Relaxed structures from a DFT study of gaseous AlOBr; name: bromooxoaluminium

They can include metastable forms and fragments. An ion may have rearranged or come apart. Learned potentials proposed many of the starting structures.

The neutral form of AlOBr (1 Al, 1 Br and 1 O atoms, singlet), relaxed in ωB97X-D3(BJ):
3
pbc="F F F"
Al 0.191 -0.018 0.07
O 1.678 -0.153 0.616
Br -1.869 0.172 -0.687

The cation of AlOBr (1 Al, 1 Br and 1 O atoms, charge +1, doublet), relaxed in ωB97X-D3(BJ):
3
pbc="F F F"
Al 0.137 -0.012 0.037
O 1.775 -0.2 0.475
Br -1.912 0.212 -0.513

The anion of AlOBr (1 Al, 1 Br and 1 O atoms, charge -1, doublet), relaxed in ωB97X-D3(BJ):
3
pbc="F F F"
Al 0.108 -0.548 0.324
O 1.621 0.041 0.492
Br -1.729 0.507 -0.817
